Relaxed structures from a DFT study of Ru(EtCp)2 adsorbed on amorphous Al2O3 with 7.2 OH per nm²

They can include metastable forms and reference structures, such as a clean host or a free molecule. Learned potentials proposed many of the starting structures, and made any amorphous part.

A slab (Al72C14H46O122Ru), relaxed in r2SCAN+rVV10 with the first 104 atoms held:
255
Lattice="14.9465 0 0 -0.4733 14.8365 0 0 0 36" pbc="T T F"
H 10.179 3.767 5
H 2.469 11.185 5
H 1.038 0.044 5.199
H 8.275 7.462 5.199
H 3.041 3.541 5.731
H 10.277 10.959 5.731
O 0.355 0.411 5.761
O 10.582 3.503 5.829
O 7.592 7.829 5.761
O 2.872 10.921 5.829
H 12.92 3.476 6.071
H 5.21 10.895 6.071
O 3.419 3.941 6.52
O 10.655 11.36 6.52
H 5.532 0.909 6.611
H 12.769 8.327 6.611
O 12.959 4.206 6.703
H 6.51 6.627 6.696
O 5.249 11.624 6.703
H 13.746 14.045 6.696
O 0.907 3.279 6.923
O 9.609 5.759 6.856
O 8.144 10.697 6.923
O 1.899 13.177 6.856
O 2.869 1.349 7.008
O 5.553 1.782 7.013
O 10.105 8.767 7.008
O 12.79 9.2 7.013
O 9.796 0.95 7.106
Al 0.861 1.464 7.097
Al 9.611 2.621 7.104
O 7.967 3.343 7.13
Al 11.228 4.802 7.081
O 2.086 8.368 7.106
Al 8.097 8.883 7.097
Al 1.901 10.039 7.104
O 0.257 10.761 7.13
Al 3.518 12.22 7.081
O 6.423 5.827 7.281
O 13.659 13.245 7.281
Al 8.091 5.105 7.485
Al 0.382 12.523 7.485
Al 4.02 2.601 7.626
O 11.853 6.381 7.639
Al 11.257 10.019 7.626
O 4.143 13.8 7.639
O 14.057 1.818 7.656
O 6.348 9.236 7.656
Al 2.06 4.405 7.78
Al 10.14 7.227 7.85
Al 9.296 11.824 7.78
Al 2.43 14.646 7.85
Al 14.329 3.701 7.858
Al 6.62 11.12 7.858
O 3.364 5.818 8.201
O 10.601 13.236 8.201
Al 6.812 2.434 8.336
O 10.482 3.667 8.326
Al 14.049 9.853 8.336
O 2.772 11.086 8.326
Al 10.332 0.011 8.432
O 1.192 0.202 8.424
Al 2.622 7.429 8.432
O 8.428 7.62 8.424
O 5.396 3.583 8.509
O 0.506 5.039 8.528
Al 5.085 5.312 8.5
O 12.633 11.001 8.509
O 7.743 12.458 8.528
Al 12.322 12.73 8.5
O 2.82 3.28 8.972
O 10.057 10.698 8.972
Al 12.64 7.015 9.114
Al 4.93 14.433 9.114
O 6.635 0.832 9.174
Al 13.199 1.683 9.16
O 8.344 5.219 9.245
O 13.872 8.251 9.174
Al 5.489 9.102 9.16
O 0.634 12.637 9.245
O 11.574 0.961 9.329
O 3.864 8.38 9.329
O 13.266 3.426 9.36
O 5.556 10.844 9.36
O 3.74 0.205 9.503
O 10.977 7.623 9.503
O 8.234 2.634 9.619
O 0.524 10.053 9.619
Al 7.493 6.851 9.739
O 1.411 7.275 9.674
Al -0.216 14.27 9.739
O 8.648 14.694 9.674
Al 9.451 3.925 9.782
Al 1.741 11.344 9.782
O 5.783 6.028 9.955
O 13.02 13.446 9.955
O 13.334 5.786 10.122
O 5.624 13.205 10.122
Al 0.323 5.853 10.183
Al 7.559 13.271 10.183
O 14.385 0.993 10.252
O 6.675 8.411 10.252
Al 7.978 1.094 10.604
Al 0.268 8.512 10.604
Al 2.661 3.552 10.642
Al 9.896 10.971 10.642
Al 12.511 4.327 10.701
Al 4.8 11.747 10.702
O 10.705 4.465 10.955
O 2.997 11.882 10.954
Al 2.936 0.409 11.085
Al 11.052 0.921 11.084
Al 10.176 7.829 11.087
Al 3.342 8.34 11.085
O 1.125 4.377 11.19
O 8.619 6.932 11.215
O 8.358 11.796 11.189
O 0.91 14.348 11.205
O 4.001 4.341 11.502
O 11.237 11.759 11.499
O 9.552 1.703 11.568
O 2.82 2.097 11.574
O 0.147 6.921 11.621
O 1.842 9.12 11.569
O 10.05 9.516 11.575
O 7.386 14.34 11.621
O 12.365 2.049 11.663
Al 5.186 5.752 11.691
O 4.655 9.465 11.667
Al 12.423 13.169 11.69
O 6.635 1.697 11.753
O 13.874 9.113 11.768
Al 13.956 1.241 11.899
Al 6.247 8.66 11.899
O 3.727 6.923 12.069
O 10.965 14.342 12.067
O 11.377 7.194 12.181
O 3.667 14.599 12.171
O 6.65 4.771 12.319
O 13.884 12.187 12.319
O 12.703 4.533 12.511
O 6.235 7.07 12.537
O 4.992 11.955 12.515
O 13.472 14.486 12.533
Al 7.822 6.291 12.716
Al 0.115 13.709 12.708
Al 5.424 0.782 12.758
Al 6.652 3.11 12.816
Al 10.84 4.867 12.811
Al 12.66 8.208 12.782
Al 13.887 10.53 12.83
Al 3.128 12.299 12.813
Al 0.684 3.847 12.87
Al 7.916 11.269 12.869
O 14.494 2.509 12.965
Al 3.673 3.434 13.047
O 6.782 9.928 12.968
Al 10.912 10.859 13.047
Al 9.487 2.056 13.311
Al 0.343 6.884 13.325
Al 1.777 9.48 13.312
O 1.399 12.582 13.339
Al 7.582 14.3 13.327
O 9.111 5.167 13.354
O 5.065 2.448 13.48
Al 12.559 2.796 13.464
O 10.799 3.177 13.537
O 12.3 9.875 13.496
Al 4.847 10.218 13.463
O 3.09 10.602 13.537
H 8.693 4.26 13.666
H 0.984 11.677 13.655
O 8.075 2.921 13.793
O 2.058 3.133 13.782
O 0.112 5.208 13.804
O 0.367 10.343 13.802
O 9.292 10.557 13.779
O 7.344 12.626 13.808
O 1.343 0.053 13.902
O 9.505 0.336 13.88
O 3.979 5.089 13.909
Al 3.506 6.979 13.941
O 13.627 7.221 13.918
O 8.566 7.463 13.939
O 1.792 7.756 13.881
O 11.218 12.504 13.906
Al 10.748 14.403 13.94
O 5.915 14.64 13.898
Al 13.171 5.439 14.091
Al 5.455 12.865 14.097
O 12.321 1.102 14.178
O 4.601 8.52 14.181
O 11.397 5.758 14.339
O 3.679 13.189 14.347
Al 1.519 1.646 14.64
Al 8.768 9.073 14.638
O 13.114 3.8 14.94
H 4.072 5.01 14.875
Al 9.895 6.552 14.864
O 5.402 11.219 14.946
H 11.267 12.452 14.878
Al 2.172 13.985 14.88
H 12.728 0.967 15.043
H 4.954 8.401 15.071
H 13.915 3.398 15.341
O 10.301 8.342 15.315
O 3.013 0.916 15.38
H 5.959 3.851 15.423
H 6.206 10.837 15.353
H 5.665 1.535 15.678
O 0.272 2.174 15.737
O 3.569 6.677 15.705
O 10.829 14.074 15.691
O 7.58 9.608 15.787
H 6.816 5.309 15.966
H 10.903 8.649 15.992
H 3.512 1.199 16.17
C 6.279 4.418 16.299
O 9.258 5.939 16.335
H 3.023 7.218 16.274
O 1.495 13.331 16.318
H 10.309 14.594 16.302
H 1.54 12.394 16.504
H 8.091 3.33 16.611
H 9.505 5.069 16.645
H 7.456 9.105 16.593
C 5.887 1.348 16.716
H 0.308 1.903 16.657
H 5.385 4.731 16.84
H 4.637 14.1 17.048
H 2.381 3.214 17.052
C 7.178 3.558 17.176
C 5.622 0.137 17.431
C 6.572 2.254 17.586
H 1.953 0.64 17.908
C 2.68 2.783 17.998
H 3.699 5.313 17.98
H 7.489 4.119 18.061
Ru 4.577 1.77 18.423
C 2.422 1.448 18.456
C 6.133 0.293 18.755
C 6.711 1.596 18.848
C 3.347 3.507 19.036
C 3.653 4.971 19.017
H 5.785 4.821 19.341
H 2.803 5.498 19.47
H 5.61 14.395 19.545
H 7.185 2.018 19.722
H 5.118 6.425 19.677
C 2.939 1.344 19.782
C 4.929 5.354 19.756
C 3.514 2.603 20.134
H 2.909 0.462 20.403
H 4.865 5.107 20.818
H 3.987 2.836 21.075

A slab (Al72C14H46O122Ru), relaxed in r2SCAN+rVV10 with the first 104 atoms held:
255
Lattice="14.9465 0 0 -0.4733 14.8365 0 0 0 36" pbc="T T F"
H 10.179 3.767 5
H 2.469 11.185 5
H 1.038 0.044 5.199
H 8.275 7.462 5.199
H 3.041 3.541 5.731
H 10.277 10.959 5.731
O 0.355 0.411 5.761
O 10.582 3.503 5.829
O 7.592 7.829 5.761
O 2.872 10.921 5.829
H 12.92 3.476 6.071
H 5.21 10.895 6.071
O 3.419 3.941 6.52
O 10.655 11.36 6.52
H 5.532 0.909 6.611
H 12.769 8.327 6.611
O 12.959 4.206 6.703
H 6.51 6.627 6.696
O 5.249 11.624 6.703
H 13.746 14.045 6.696
O 0.907 3.279 6.923
O 9.609 5.759 6.856
O 8.144 10.697 6.923
O 1.899 13.177 6.856
O 2.869 1.349 7.008
O 5.553 1.782 7.013
O 10.105 8.767 7.008
O 12.79 9.2 7.013
O 9.796 0.95 7.106
Al 0.861 1.464 7.097
Al 9.611 2.621 7.104
O 7.967 3.343 7.13
Al 11.228 4.802 7.081
O 2.086 8.368 7.106
Al 8.097 8.883 7.097
Al 1.901 10.039 7.104
O 0.257 10.761 7.13
Al 3.518 12.22 7.081
O 6.423 5.827 7.281
O 13.659 13.245 7.281
Al 8.091 5.105 7.485
Al 0.382 12.523 7.485
Al 4.02 2.601 7.626
O 11.853 6.381 7.639
Al 11.257 10.019 7.626
O 4.143 13.8 7.639
O 14.057 1.818 7.656
O 6.348 9.236 7.656
Al 2.06 4.405 7.78
Al 10.14 7.227 7.85
Al 9.296 11.824 7.78
Al 2.43 14.646 7.85
Al 14.329 3.701 7.858
Al 6.62 11.12 7.858
O 3.364 5.818 8.201
O 10.601 13.236 8.201
Al 6.812 2.434 8.336
O 10.482 3.667 8.326
Al 14.049 9.853 8.336
O 2.772 11.086 8.326
Al 10.332 0.011 8.432
O 1.192 0.202 8.424
Al 2.622 7.429 8.432
O 8.428 7.62 8.424
O 5.396 3.583 8.509
O 0.506 5.039 8.528
Al 5.085 5.312 8.5
O 12.633 11.001 8.509
O 7.743 12.458 8.528
Al 12.322 12.73 8.5
O 2.82 3.28 8.972
O 10.057 10.698 8.972
Al 12.64 7.015 9.114
Al 4.93 14.433 9.114
O 6.635 0.832 9.174
Al 13.199 1.683 9.16
O 8.344 5.219 9.245
O 13.872 8.251 9.174
Al 5.489 9.102 9.16
O 0.634 12.637 9.245
O 11.574 0.961 9.329
O 3.864 8.38 9.329
O 13.266 3.426 9.36
O 5.556 10.844 9.36
O 3.74 0.205 9.503
O 10.977 7.623 9.503
O 8.234 2.634 9.619
O 0.524 10.053 9.619
Al 7.493 6.851 9.739
O 1.411 7.275 9.674
Al -0.216 14.27 9.739
O 8.648 14.694 9.674
Al 9.451 3.925 9.782
Al 1.741 11.344 9.782
O 5.783 6.028 9.955
O 13.02 13.446 9.955
O 13.334 5.786 10.122
O 5.624 13.205 10.122
Al 0.323 5.853 10.183
Al 7.559 13.271 10.183
O 14.385 0.993 10.252
O 6.675 8.411 10.252
Al 7.978 1.094 10.604
Al 0.268 8.512 10.604
Al 2.661 3.553 10.643
Al 9.891 10.976 10.637
Al 12.512 4.326 10.705
Al 4.802 11.746 10.7
O 10.705 4.468 10.953
O 2.998 11.884 10.952
Al 2.941 0.411 11.088
Al 11.052 0.925 11.086
Al 10.174 7.833 11.085
Al 3.34 8.338 11.083
O 1.127 4.38 11.193
O 8.62 6.933 11.208
O 8.356 11.79 11.194
O 0.909 14.354 11.216
O 4.004 4.339 11.501
O 11.232 11.762 11.491
O 9.551 1.699 11.575
O 2.823 2.099 11.577
O 0.148 6.922 11.62
O 1.842 9.12 11.568
O 10.055 9.524 11.577
O 7.382 14.335 11.621
O 12.364 2.057 11.659
Al 5.187 5.748 11.689
O 4.653 9.464 11.664
Al 12.416 13.174 11.693
O 6.635 1.692 11.767
O 13.877 9.119 11.757
Al 13.955 1.249 11.897
Al 6.244 8.656 11.899
O 3.726 6.922 12.065
O 10.969 14.346 12.068
O 11.379 7.196 12.17
O 3.666 14.604 12.184
O 6.648 4.766 12.321
O 13.88 12.195 12.328
O 12.701 4.545 12.516
O 6.234 7.066 12.534
O 4.995 11.952 12.511
O 13.469 14.495 12.534
Al 7.824 6.289 12.709
Al 0.107 13.717 12.717
Al 5.425 0.784 12.783
Al 6.654 3.106 12.83
Al 10.836 4.879 12.81
Al 12.666 8.204 12.762
Al 13.888 10.532 12.819
Al 3.133 12.294 12.807
Al 0.683 3.852 12.875
Al 7.921 11.253 12.876
O 14.489 2.52 12.957
Al 3.676 3.432 13.045
O 6.776 9.924 12.968
Al 10.899 10.84 13.027
Al 9.497 2.048 13.324
O 9.105 5.163 13.348
Al 0.343 6.882 13.324
Al 1.775 9.479 13.31
O 1.404 12.593 13.342
Al 7.587 14.293 13.325
O 5.066 2.452 13.498
Al 12.556 2.809 13.459
O 10.796 3.192 13.533
O 12.298 9.87 13.475
Al 4.846 10.214 13.459
O 3.088 10.601 13.533
H 8.691 4.248 13.652
H 0.988 11.687 13.661
O 8.083 2.921 13.799
O 2.059 3.132 13.784
O 0.111 5.211 13.813
O 0.366 10.35 13.793
O 9.293 10.53 13.793
O 7.353 12.617 13.812
O 1.32 0.046 13.948
O 9.51 0.317 13.879
O 3.973 5.085 13.907
Al 3.506 6.982 13.935
O 13.628 7.228 13.9
O 8.576 7.466 13.913
O 1.791 7.757 13.881
O 11.207 12.503 13.892
O 5.922 14.632 13.916
Al 10.769 14.413 13.951
Al 13.161 5.453 14.107
Al 5.461 12.855 14.093
O 12.308 1.126 14.169
O 4.601 8.52 14.175
O 11.383 5.775 14.337
O 3.686 13.173 14.346
Al 1.537 1.652 14.655
Al 8.762 9.049 14.668
H 11.454 12.41 14.827
O 13.111 3.805 14.945
H 4.019 5.029 14.879
Al 9.864 6.53 14.882
O 5.401 11.213 14.944
Al 2.169 13.951 14.86
H 12.453 1.065 15.126
H 4.958 8.395 15.063
O 3.062 0.899 15.33
H 13.919 3.423 15.348
H 6.202 10.817 15.346
O 10.214 8.286 15.457
O 3.59 6.669 15.693
H 11.815 10.179 15.668
O 10.98 14.286 15.712
O 0.371 2.22 15.806
O 7.544 9.614 15.781
H 3.665 1.202 16.008
O 9.212 5.836 16.316
H 3.038 7.173 16.288
H 10.618 8.554 16.302
O 1.492 13.278 16.29
H 10.508 13.698 16.301
H 9.212 4.888 16.444
H 14.572 11.608 16.439
H 0.088 1.623 16.499
H 13.069 7.718 16.482
H 7.47 9.175 16.63
H 14.293 9.892 16.638
C 11.687 10.743 16.579
H 1.853 12.464 16.641
H 9.47 11.147 16.696
H 14.165 6.354 16.75
H 12.416 6.134 16.925
C 13.241 6.831 17.094
C 10.459 11.256 17.121
C 14.21 10.856 17.151
C 12.768 11.127 17.432
H 10.435 7.084 17.892
H 1.175 10.581 18.131
C 10.787 11.956 18.323
C 0.156 10.885 18.384
C 12.201 11.872 18.513
C 13.356 7.198 18.568
Ru 11.347 9.866 18.553
C 10.791 7.735 18.68
H 14.233 7.834 18.725
H 0.209 11.889 18.807
H 10.089 12.459 18.975
C 12.149 7.893 19.115
H 13.53 6.288 19.156
H -0.217 10.207 19.155
H 12.749 12.301 19.337
C 9.952 8.502 19.544
H 8.877 8.572 19.48
C 12.129 8.76 20.253
C 10.777 9.134 20.52
H 12.996 9.075 20.815
H 10.442 9.784 21.314

A slab (Al72C14H46O122Ru), relaxed in r2SCAN+rVV10 with the first 104 atoms held:
255
Lattice="14.9465 0 0 -0.4733 14.8365 0 0 0 36" pbc="T T F"
H 10.179 3.767 5
H 2.469 11.185 5
H 1.038 0.044 5.199
H 8.275 7.462 5.199
H 3.041 3.541 5.731
H 10.277 10.959 5.731
O 0.355 0.411 5.761
O 10.582 3.503 5.829
O 7.592 7.829 5.761
O 2.872 10.921 5.829
H 12.92 3.476 6.071
H 5.21 10.895 6.071
O 3.419 3.941 6.52
O 10.655 11.36 6.52
H 5.532 0.909 6.611
H 12.769 8.327 6.611
O 12.959 4.206 6.703
H 6.51 6.627 6.696
O 5.249 11.624 6.703
H 13.746 14.045 6.696
O 0.907 3.279 6.923
O 9.609 5.759 6.856
O 8.144 10.697 6.923
O 1.899 13.177 6.856
O 2.869 1.349 7.008
O 5.553 1.782 7.013
O 10.105 8.767 7.008
O 12.79 9.2 7.013
O 9.796 0.95 7.106
Al 0.861 1.464 7.097
Al 9.611 2.621 7.104
O 7.967 3.343 7.13
Al 11.228 4.802 7.081
O 2.086 8.368 7.106
Al 8.097 8.883 7.097
Al 1.901 10.039 7.104
O 0.257 10.761 7.13
Al 3.518 12.22 7.081
O 6.423 5.827 7.281
O 13.659 13.245 7.281
Al 8.091 5.105 7.485
Al 0.382 12.523 7.485
Al 4.02 2.601 7.626
O 11.853 6.381 7.639
Al 11.257 10.019 7.626
O 4.143 13.8 7.639
O 14.057 1.818 7.656
O 6.348 9.236 7.656
Al 2.06 4.405 7.78
Al 10.14 7.227 7.85
Al 9.296 11.824 7.78
Al 2.43 14.646 7.85
Al 14.329 3.701 7.858
Al 6.62 11.12 7.858
O 3.364 5.818 8.201
O 10.601 13.236 8.201
Al 6.812 2.434 8.336
O 10.482 3.667 8.326
Al 14.049 9.853 8.336
O 2.772 11.086 8.326
Al 10.332 0.011 8.432
O 1.192 0.202 8.424
Al 2.622 7.429 8.432
O 8.428 7.62 8.424
O 5.396 3.583 8.509
O 0.506 5.039 8.528
Al 5.085 5.312 8.5
O 12.633 11.001 8.509
O 7.743 12.458 8.528
Al 12.322 12.73 8.5
O 2.82 3.28 8.972
O 10.057 10.698 8.972
Al 12.64 7.015 9.114
Al 4.93 14.433 9.114
O 6.635 0.832 9.174
Al 13.199 1.683 9.16
O 8.344 5.219 9.245
O 13.872 8.251 9.174
Al 5.489 9.102 9.16
O 0.634 12.637 9.245
O 11.574 0.961 9.329
O 3.864 8.38 9.329
O 13.266 3.426 9.36
O 5.556 10.844 9.36
O 3.74 0.205 9.503
O 10.977 7.623 9.503
O 8.234 2.634 9.619
O 0.524 10.053 9.619
Al 7.493 6.851 9.739
O 1.411 7.275 9.674
Al -0.216 14.27 9.739
O 8.648 14.694 9.674
Al 9.451 3.925 9.782
Al 1.741 11.344 9.782
O 5.783 6.028 9.955
O 13.02 13.446 9.955
O 13.334 5.786 10.122
O 5.624 13.205 10.122
Al 0.323 5.853 10.183
Al 7.559 13.271 10.183
O 14.385 0.993 10.252
O 6.675 8.411 10.252
Al 7.978 1.094 10.604
Al 0.268 8.512 10.604
Al 2.658 3.551 10.642
Al 9.897 10.973 10.642
Al 12.512 4.327 10.701
Al 4.802 11.746 10.703
O 10.706 4.464 10.954
O 2.999 11.885 10.951
Al 2.933 0.408 11.085
Al 11.05 0.92 11.084
Al 10.178 7.831 11.088
Al 3.341 8.341 11.084
O 1.123 4.373 11.196
O 8.619 6.936 11.216
O 8.36 11.795 11.191
O 0.906 14.35 11.207
O 3.996 4.343 11.501
O 11.238 11.761 11.502
O 9.551 1.702 11.568
O 2.815 2.096 11.573
O 0.145 6.92 11.621
O 1.841 9.121 11.569
O 10.057 9.519 11.577
O 7.388 14.338 11.621
O 6.632 1.69 11.75
O 12.361 2.047 11.663
Al 5.182 5.754 11.689
O 4.654 9.468 11.662
Al 12.423 13.171 11.69
O 13.876 9.116 11.771
Al 13.955 1.244 11.898
Al 6.245 8.662 11.898
O 3.724 6.923 12.067
O 10.96 14.341 12.069
O 11.378 7.195 12.183
O 3.658 14.589 12.176
O 6.645 4.772 12.316
O 13.882 12.192 12.325
O 12.7 4.534 12.512
O 6.231 7.071 12.533
O 4.995 11.96 12.517
O 13.468 14.49 12.534
Al 7.817 6.292 12.714
Al 0.112 13.717 12.712
Al 5.418 0.777 12.759
Al 6.646 3.108 12.805
Al 10.839 4.866 12.81
Al 12.661 8.209 12.783
Al 13.889 10.533 12.833
Al 3.136 12.31 12.808
Al 0.686 3.837 12.878
Al 7.917 11.268 12.872
O 14.48 2.514 12.965
Al 3.669 3.44 13.047
O 6.78 9.93 12.963
Al 10.909 10.853 13.045
Al 9.481 2.059 13.31
O 9.111 5.168 13.341
Al 0.344 6.88 13.325
Al 1.779 9.482 13.312
O 1.404 12.593 13.336
Al 7.577 14.299 13.326
O 5.057 2.445 13.46
Al 12.558 2.795 13.463
O 10.798 3.176 13.537
O 12.301 9.876 13.5
Al 4.844 10.22 13.458
O 3.088 10.61 13.53
H 8.689 4.261 13.657
H 0.99 11.685 13.653
O 8.069 2.928 13.782
O 2.061 3.117 13.794
O 0.112 5.204 13.806
O 0.372 10.353 13.8
O 9.291 10.549 13.782
O 7.346 12.626 13.812
O 1.337 0.059 13.912
O 9.497 0.34 13.882
O 3.979 5.083 13.915
Al 3.505 6.981 13.94
O 13.627 7.219 13.919
O 8.553 7.458 13.948
O 1.789 7.757 13.879
O 11.202 12.504 13.913
Al 10.738 14.4 13.941
O 5.912 14.642 13.898
Al 13.168 5.439 14.091
Al 5.457 12.863 14.113
O 12.312 1.101 14.181
O 4.596 8.524 14.171
O 11.393 5.754 14.343
O 3.68 13.18 14.359
Al 8.77 9.067 14.647
Al 1.55 1.635 14.679
O 13.113 3.798 14.946
H 4.054 5.014 14.885
Al 9.877 6.531 14.861
O 5.403 11.207 14.945
H 11.256 12.44 14.882
Al 2.147 13.946 14.874
H 12.718 0.962 15.046
H 4.909 8.411 15.078
H 13.918 3.409 15.348
O 10.296 8.321 15.323
H 6.211 10.822 15.344
O 3.009 0.859 15.43
H 5.18 2.598 15.625
O 3.592 6.683 15.695
O 10.806 14.08 15.697
O 0.331 2.199 15.787
O 7.593 9.621 15.797
H 10.915 8.633 15.982
H 3.514 1.099 16.232
O 9.206 5.865 16.296
H 3.036 7.177 16.296
O 1.42 13.246 16.265
H 10.331 14.654 16.296
H 7.898 3.655 16.433
H 1.495 12.309 16.443
H 6.51 14.652 16.364
H 0.238 1.75 16.63
C 5.081 2.98 16.629
H 7.407 9.076 16.564
H 9.607 5.09 16.688
H 7.732 1.955 16.782
H 2.877 3.417 16.828
H 6.258 12.953 16.817
H 7.886 13.621 16.802
C 6.844 13.853 17.031
H 4.063 13.913 17.089
C 7.612 2.95 17.221
C 3.866 3.4 17.265
C 6.167 3.178 17.539
C 4.09 14.414 18.045
H 9.571 2.881 18.145
Ru 4.743 1.74 18.395
C 8.54 3.123 18.415
H 1.925 14.766 18.433
C 6.665 14.262 18.488
C 4.198 3.845 18.578
H 7.82 0.246 18.729
C 5.61 3.71 18.744
C 3.418 0.03 18.771
H 8.522 4.153 18.776
C 5.262 14.665 18.826
H 6.956 13.427 19.136
H 8.253 2.472 19.245
H 3.506 4.228 19.312
H 6.163 3.965 19.635
C 5.298 0.447 20.043
C 3.873 0.566 20.011
H 3.255 0.986 20.789
H 5.942 0.761 20.852
